Relaxed structures from a DFT study of these cases:
- tetrakis(dimethylamido)molybdenum adsorbed on a full inhibitor layer of aniline (bound by aniline → C6H6N* + ½ H2; 2.0 per nm²) on bare W(110)
- the reaction Mo(NMe2)4 → C8H23MoN4* + H* (by C-H scission; Mo(NMe2)4 = tetrakis(dimethylamido)molybdenum) at a full inhibitor layer of aniline (bound by aniline → C6H6N* + ½ H2; 2.0 per nm²) on bare W(110)
- the reaction [C6H5N]H* + Mo(NMe2)4 → [C6H5N]Mo(NMe2)3* + HNMe2 (Mo(NMe2)4 = tetrakis(dimethylamido)molybdenum) at a full inhibitor layer of aniline (bound by aniline → C6H6N* + ½ H2; 2.0 per nm²) on bare W(110)
- the reaction Mo(NMe2)4 → Mo(NMe2)3* + NMe2* (Mo(NMe2)4 = tetrakis(dimethylamido)molybdenum) at a full inhibitor layer of aniline (bound by aniline → C6H6N* + ½ H2; 2.0 per nm²) on bare W(110)
- tetrakis(dimethylamido)molybdenum adsorbed on a full inhibitor layer of aniline (bound by aniline → C6H6N* + ½ H2; 2.0 per nm²), less one molecule per cell, on bare W(110)
- the reaction Mo(NMe2)4 → Mo(NMe2)3* + NMe2* (Mo(NMe2)4 = tetrakis(dimethylamido)molybdenum) at a full inhibitor layer of aniline (bound by aniline → C6H6N* + ½ H2; 2.0 per nm²), less one molecule per cell, on bare W(110)

They can include metastable forms and reference structures, such as a clean host or a free molecule. Learned potentials proposed many of the starting structures, and made any amorphous part.

A slab (C20H36MoN6W84), relaxed in r2SCAN+rVV10 with the first 42 atoms held:
147
Lattice="12.9382 0 0 -5.9863 11.47 0 0 0 27.5" pbc="T T F"
W 3.862 0.273 6
W 11.586 0.819 6
W 6.373 1.365 6
W 1.159 1.912 6
W 8.883 2.458 6
W 3.669 3.004 6
W -1.545 3.55 6
W 6.179 4.096 6
W 0.965 4.643 6
W 8.69 5.189 6
W 3.476 5.735 6
W -1.738 6.281 6
W 5.986 6.827 6
W 0.772 7.374 6
W 8.497 7.92 6
W 3.283 8.466 6
W -1.931 9.012 6
W 5.793 9.558 6
W 0.579 10.104 6
W -4.635 10.651 6
W 3.09 11.197 6
W 0 0 8.235
W 7.724 0.546 8.235
W 2.51 1.092 8.235
W 10.235 1.639 8.235
W 5.021 2.185 8.235
W -0.193 2.731 8.235
W 7.531 3.277 8.235
W 2.317 3.823 8.235
W 10.042 4.37 8.235
W 4.828 4.916 8.235
W -0.386 5.462 8.235
W 7.338 6.008 8.235
W 2.124 6.554 8.235
W -3.09 7.101 8.235
W 4.635 7.647 8.235
W -0.579 8.193 8.235
W 7.145 8.739 8.235
W 1.931 9.285 8.235
W -3.283 9.832 8.235
W 4.441 10.378 8.235
W -0.772 10.924 8.235
W 6.369 1.331 10.441
W 8.874 2.487 10.439
W 0.93 4.63 10.445
W 0.778 7.38 10.421
W 3.851 0.258 10.512
W 11.598 0.825 10.465
W 1.171 1.902 10.509
W 3.684 3.013 10.502
W -1.568 3.529 10.458
W 6.176 4.086 10.456
W 8.695 5.215 10.464
W 3.47 5.721 10.476
W -1.757 6.281 10.487
W 5.968 6.819 10.484
W 8.512 7.948 10.489
W 3.299 8.47 10.469
W -1.932 9.027 10.507
W 5.806 9.573 10.491
W 0.57 10.082 10.463
W -4.614 10.659 10.49
W 3.099 11.201 10.458
W 7.717 0.561 12.547
W 7.483 3.274 12.518
W 5.062 2.147 12.633
W -0.43 5.422 12.557
W 7.347 6.009 12.582
W 2.07 6.589 12.585
W 7.167 8.705 12.598
W 1.948 9.277 12.589
W 2.55 1.083 12.675
W 10.159 1.653 12.661
W -0.203 2.724 12.749
W 2.196 3.944 12.729
W 4.655 7.64 12.658
W -0.572 8.144 12.707
W 4.482 10.368 12.677
W -5.947 11.459 12.735
W 10.017 4.417 12.789
W 4.909 4.884 12.821
W -3.044 7.09 12.754
W -0.665 10.852 12.797
W -3.25 9.834 12.856
N 3.771 1.967 14.313
N 9.899 2.968 14.404
N 9.777 5.75 14.53
C 3.946 6.123 14.549
C 3.769 3.379 14.562
C 2.57 5.493 14.551
C 10.428 0.661 14.749
C 10.912 2.038 14.685
H 1.544 9.093 14.668
C 5.453 11.077 14.711
C 2.484 4.038 14.826
H 7.676 6.065 14.753
H 3.98 7.202 14.812
C 0.283 1.343 14.939
C -0.643 2.449 14.903
H 9.03 2.719 14.869
Mo -1.3 9.122 14.922
C 5.006 3.984 15.01
H -1.12 5.606 15.044
N 0.106 10.668 14.963
H 2.236 10.76 14.961
C 6.827 11.451 14.953
H 4.157 1.432 15.078
C 5.068 5.379 15.081
H 1.802 6.064 15.074
N -3.291 9.667 15.129
H 5.178 10.087 15.089
C 1.426 10.069 15.207
H 9.535 0.494 15.346
H 1.286 1.568 15.275
H 5.826 3.358 15.347
C 8.52 5.556 15.258
H -3.845 7.674 15.271
H -5.441 10.697 15.311
H 8.265 4.503 15.407
H 2.781 0.272 15.477
H -0.439 3.311 15.531
C -2.1 5.599 15.529
H 5.901 5.902 15.525
H 1.852 3.669 15.632
H 6.563 1.136 15.655
H 0.37 6.796 15.809
C -4.037 8.596 15.796
H 7.816 8.78 15.754
C 5.984 0.257 15.973
C -3.286 10.822 16.039
H 4.956 0.559 16.147
H -2.216 4.644 16.055
H 8.562 6.023 16.252
H -2.125 6.417 16.258
H 1.536 9.77 16.258
H -4.195 10.858 16.646
N -0.675 8.355 16.705
C 0.281 7.271 16.782
H -3.735 8.496 16.848
H -2.458 10.758 16.754
H 0.382 11.383 16.94
H 1.281 7.621 17.091
H -0.03 6.51 17.516
C -0.798 8.953 18.018
H -1.509 9.779 18.028
H 0.168 9.336 18.388
H -1.141 8.211 18.755
